Crystal record: Ag2TiCl6 (R-3)

This crystal was built from Ag2ZrCl6 (R-3; itself a constructed crystal) by replacing Zr by Ti.

Structure relaxed by r2SCAN+D3(BJ) in the program VASP. Also run on that structure: G0W0@r2SCAN (VASP). Relaxed separately: rev-vdW-DF2 (VASP).

Computing times, on virtual CPUs of a shared Intel Xeon server
Method | k-points | One run
r2SCAN+D3(BJ) (VASP) | 5×5×5 | not given
r2SCAN+D3(BJ) (GPAW) | 5×5×5 | 7.1 min on 2 CPUs
rev-vdW-DF2 (VASP) | 5×5×5 | not given
r2SCAN (GPAW) | 5×5×5 | 6.6 min on 2 CPUs
RS-DDH (VASP) | 3×3×3 | not given
HSE06+D3(BJ) (VASP) | 3×3×3 | not given
G0W0@r2SCAN (VASP) | 2×2×2 | not given
evGW@r2SCAN (VASP) | 2×2×2 | not given
PBEsol+DMFT (w2dynamics) | 6×6×6 | not given
One run is the wall time to compute the 9-atom cell from scratch, at fixed geometry with those k-points, plus any analysis of its bands, orbitals and charges, which differs between methods. One run of RS-DDH (VASP) leaves out the run for its permittivity. Semilocal runs correct the energies, forces and stresses of HSE06+D3(BJ) (VASP) for a coarse k-mesh, and a single run's time leaves them out. DMFT's k-points and times are for primitive cells, which can have fewer atoms, and one run covers its bands and all the iterations of its loop.

The G0W0@r2SCAN gap is rough, as its basis and k-mesh aren't fully converged.

Property | r2SCAN+D3(BJ) | G0W0@r2SCAN | rev-vdW-DF2
Band gap (eV) | 1.67 | 3.06 | 1.38
Formation energy (eV/atom) | −1.309 | n/a | −1.198
Volume per atom (Å³) | 22.48 | n/a | 22.60
Bulk modulus (GPa) | 27 | n/a | 25
Harmonic-mean hole mass (m_e) | 1.98 | n/a | 1.79
Shear modulus (GPa) | 9 | n/a | 8

In r2SCAN+D3(BJ) the gap is indirect; the valence edge is mainly Cl p and Ag d; the conduction edge is mainly Ti d. evGW@r2SCAN tends to overestimate gaps. The self-consistent evGW@r2SCAN in the program VASP gives a band gap of 4.28 eV. Dynamical mean-field theory (PBEsol+DMFT in w2dynamics; U = 4.6 eV and J = 0.57 eV on Ti d; a static U of 4 eV on Cl p) describes the paramagnet at 600 K. Such results depend on U and J, and a gap is typically 0.6 eV off. The paramagnet is an insulator, whose states are 2% Ti d just below the gap and 84% just above. It has a gap of about 1.5 eV and no large unscreened d moment.

At 0 K, rev-vdW-DF2 finds no imaginary vibration at the zone centre.

The crystal is trigonal (R-3). Its primitive cell in POSCAR format:
Ag2TiCl6
1.0
3.2233 1.861 5.6219
-3.2233 1.861 5.6219
0 -3.7219 5.6219
Cl Ti Ag
6 1 2
Direct
0.2382 0.6484 0.8724
0.7618 0.3516 0.1276
0.6484 0.8724 0.2382
0.3516 0.1276 0.7618
0.8724 0.2382 0.6484
0.1276 0.7618 0.3516
0 0 0
0.7793 0.7793 0.7793
0.2207 0.2207 0.2207

Ti has 6 Cl at 2.35 Å; Ag has 6 Cl at 2.56 to 3.05 Å.